Relaxed structures: C2/c Nb2O5(100) on P-3m1 Ba5Nb4O15(0001)

2 cells of Nb2O5(100) on 2 of Ba5Nb4O15(0001), with [001] along [11-20]; the film is strained by +4.4% and +3.0% in the plane and −2.5% along its normal. The learned potential PET-MAD placed the film on the substrate, for up to three pairs of terminations. DFT then relaxed up to 6 Å on each side of the interface, with the rest of the substrate held and the rest of the film rigid, and the same atoms of each slab alone.

The interface (20 Ba, 40 Nb and 120 O atoms), relaxed in r2SCAN+rVV10:
180
Lattice="5.789 0 0 0 10.0268 0 0 0 53.76" pbc="T T F"
Ba 0.001 3.347 6.503
Ba 2.896 8.36 6.503
O 1.411 0.825 6.759
O 4.366 0.81 6.762
O 2.9 3.378 6.763
O 1.471 5.823 6.762
O 4.306 5.839 6.759
O 0.005 8.391 6.763
Nb 0 0.001 7.577
Nb 2.894 5.015 7.577
Ba 2.894 1.672 8.819
Ba 5.788 6.685 8.819
O 5.787 1.716 9.072
O 1.411 4.155 9.073
O 4.381 4.158 9.071
O 2.893 6.729 9.072
O 1.487 9.171 9.071
O 4.305 9.168 9.073
Nb 0 3.344 10.117
Nb 2.895 8.357 10.117
Ba 0 0 11.349
O 2.894 0 11.349
O 1.447 2.507 11.349
O 4.342 2.507 11.349
O 0 5.013 11.349
Ba 2.894 5.013 11.349
O 1.447 7.52 11.349
O 4.342 7.52 11.349
Nb 2.894 1.671 12.587
Nb 0 6.685 12.587
O 1.469 0.848 13.611
O 4.32 0.848 13.611
O 2.894 3.317 13.611
O 1.426 5.861 13.611
O 4.363 5.861 13.611
O 0 8.331 13.611
Ba 0 3.342 13.805
Ba 2.894 8.356 13.805
Nb 0 0 15.082
Nb 2.894 5.013 15.082
O 0 1.647 15.909
O 1.468 4.19 15.909
O 4.321 4.19 15.909
O 2.894 6.66 15.909
O 1.426 9.204 15.909
O 4.363 9.204 15.909
Ba 2.894 1.671 16.387
Ba 0 6.685 16.387
Ba 0 3.342 18.063
Ba 2.894 8.356 18.063
O 1.426 0.823 18.541
O 4.363 0.823 18.541
O 2.894 3.367 18.541
O 1.468 5.837 18.541
O 4.321 5.837 18.541
O 0 8.38 18.541
Nb 0 0 19.368
Nb 2.894 5.013 19.368
Ba 2.894 1.671 20.645
Ba 0 6.685 20.645
O 0 1.696 20.84
O 1.426 4.165 20.84
O 4.363 4.165 20.84
O 2.894 6.709 20.84
O 1.469 9.179 20.84
O 4.32 9.179 20.84
Nb 0 3.342 21.863
Nb 2.894 8.356 21.863
Ba 0 0 23.102
O 2.894 0 23.102
O 1.447 2.507 23.102
O 4.342 2.507 23.102
O 0 5.013 23.102
Ba 2.894 5.013 23.102
O 1.447 7.52 23.102
O 4.342 7.52 23.102
Nb 2.894 1.658 24.34
Nb 0.007 6.672 24.344
O 1.464 0.839 25.334
O 1.507 5.879 25.262
O 5.786 8.316 25.333
O 4.329 0.891 25.362
O 2.893 3.295 25.486
Ba 5.742 3.304 25.529
O 4.476 5.788 25.469
Ba 2.906 8.335 25.551
Nb 0.07 0.026 26.842
Nb 2.673 4.986 26.902
O 1.042 4.513 27.472
O 2.868 6.65 27.551
O 1.412 9.108 27.584
O 4.393 9.228 27.592
O 0.169 1.624 27.777
Ba 5.613 6.824 27.938
Ba 3.045 1.498 28.134
O 3.662 4.126 28.359
O 4.688 0.572 30.098
O 1.786 5.543 30.099
O 1.917 0.263 30.202
O 4.864 5.712 30.286
O 1.893 2.892 30.366
Nb 3.635 4.345 30.392
Nb 0.636 1.58 30.655
O 4.84 3.016 30.674
O 5.164 8.109 30.81
Nb 3.656 9.259 30.914
Nb 0.804 6.677 31.098
O 2.245 7.896 31.098
O 3.289 4.697 32.423
O 0.546 1.198 32.503
O 3.564 9.889 32.655
O 0.637 5.911 32.777
O 4.409 2.716 33.911
O 1.502 3.202 33.941
O 4.427 7.682 33.913
O 1.521 8.253 33.906
Nb 2.963 4.229 34.18
Nb 0.068 1.744 34.295
Nb 0.048 6.703 34.419
Nb 2.952 9.216 34.363
O 4.993 0.141 35.075
O 2.069 0.761 35.055
O 4.921 5.134 35.065
O 2.094 5.806 35.078
O 0.312 2.637 36.161
O 3.211 3.29 36.16
O 0.312 7.65 36.161
O 3.211 8.303 36.16
Nb 2.336 1.701 36.911
Nb 5.223 4.211 36.916
Nb 2.336 6.714 36.911
Nb 5.223 9.225 36.916
O 0.878 0.185 37.301
O 3.777 0.736 37.312
O 0.878 5.198 37.301
O 3.777 5.75 37.312
O 1.796 2.371 38.624
O 4.672 3.551 38.624
O 1.796 7.384 38.624
O 4.672 8.564 38.624
O 2.678 0.17 39.933
O 5.577 0.731 39.946
O 2.678 5.183 39.933
O 5.577 5.745 39.946
Nb 1.235 1.71 40.33
Nb 4.121 4.223 40.334
Nb 1.235 6.724 40.33
Nb 4.121 9.236 40.334
O 3.248 2.637 41.088
O 0.363 3.291 41.083
O 3.248 7.65 41.088
O 0.363 8.305 41.083
O 4.369 0.13 42.17
O 1.48 0.783 42.169
O 4.369 5.143 42.17
O 1.48 5.796 42.169
Nb 3.508 1.723 42.917
Nb 0.616 4.203 42.914
Nb 3.508 6.737 42.917
Nb 0.616 9.216 42.914
O 4.944 2.703 43.316
O 2.048 3.226 43.323
O 4.944 7.716 43.316
O 2.048 8.239 43.323
O 3.029 1.102 44.662
O 0.132 4.829 44.658
O 3.029 6.115 44.662
O 0.132 9.843 44.658
Nb 2.928 1.611 46.471
O 1.66 2.958 46.514
O 4.551 2.984 46.522
Nb 0.033 4.321 46.468
Nb 2.928 6.625 46.471
O 1.66 7.971 46.514
O 4.551 7.998 46.522
Nb 0.033 9.335 46.468
O 1.729 0.392 47.162
O 4.627 0.539 47.154
O 1.729 5.406 47.162
O 4.627 5.553 47.154

The strained slab of C2/c Nb2O5(100) alone (24 Nb and 60 O atoms), relaxed in r2SCAN+rVV10:
84
Lattice="5.789 0 0 0 10.0268 0 0 0 30.24" pbc="T T F"
O 1.839 0.379 6.588
O 4.734 0.507 6.587
O 1.839 5.392 6.588
O 4.734 5.52 6.587
Nb 0.64 1.595 7.273
O 1.903 2.942 7.257
O 4.798 2.956 7.257
Nb 3.535 4.304 7.272
Nb 0.64 6.609 7.273
O 1.904 7.955 7.258
O 4.798 7.97 7.257
Nb 3.535 9.317 7.272
O 0.547 1.074 9.087
O 3.442 4.826 9.085
O 0.547 6.087 9.088
O 3.442 9.839 9.085
O 4.419 2.692 10.426
O 1.525 3.208 10.428
O 4.419 7.705 10.426
O 1.525 8.222 10.428
Nb 0.067 1.704 10.822
Nb 2.963 4.194 10.82
Nb 0.067 6.718 10.822
Nb 2.963 9.208 10.82
O 4.971 0.126 11.571
O 2.082 0.764 11.569
O 4.971 5.139 11.571
O 2.082 5.777 11.569
O 0.318 2.627 12.661
O 3.217 3.28 12.66
O 0.318 7.64 12.661
O 3.217 8.293 12.66
Nb 2.342 1.691 13.411
Nb 5.229 4.201 13.416
Nb 2.342 6.704 13.411
Nb 5.229 9.215 13.416
O 0.883 0.175 13.801
O 3.783 0.726 13.812
O 0.883 5.188 13.801
O 3.783 5.74 13.812
O 1.802 2.361 15.124
O 4.678 3.541 15.124
O 1.802 7.374 15.124
O 4.678 8.554 15.124
O 2.684 0.16 16.433
O 5.583 0.721 16.446
O 2.684 5.173 16.433
O 5.583 5.735 16.446
Nb 1.241 1.7 16.83
Nb 4.127 4.213 16.834
Nb 1.241 6.714 16.83
Nb 4.127 9.226 16.834
O 3.254 2.627 17.588
O 0.369 3.281 17.583
O 3.254 7.64 17.588
O 0.369 8.295 17.583
O 4.375 0.12 18.67
O 1.486 0.773 18.669
O 4.375 5.133 18.67
O 1.486 5.787 18.669
Nb 3.514 1.713 19.417
Nb 0.622 4.193 19.414
Nb 3.514 6.726 19.417
Nb 0.622 9.206 19.414
O 4.949 2.693 19.816
O 2.054 3.216 19.823
O 4.949 7.706 19.816
O 2.054 8.229 19.823
O 3.035 1.092 21.162
O 0.138 4.819 21.158
O 3.035 6.105 21.162
O 0.138 9.833 21.158
Nb 2.933 1.601 22.971
O 1.666 2.948 23.014
O 4.558 2.974 23.022
Nb 0.039 4.311 22.968
Nb 2.933 6.615 22.971
O 1.666 7.961 23.014
O 4.558 7.988 23.022
Nb 0.039 9.325 22.968
O 1.735 0.382 23.662
O 4.633 0.529 23.654
O 1.735 5.396 23.662
O 4.633 5.543 23.654
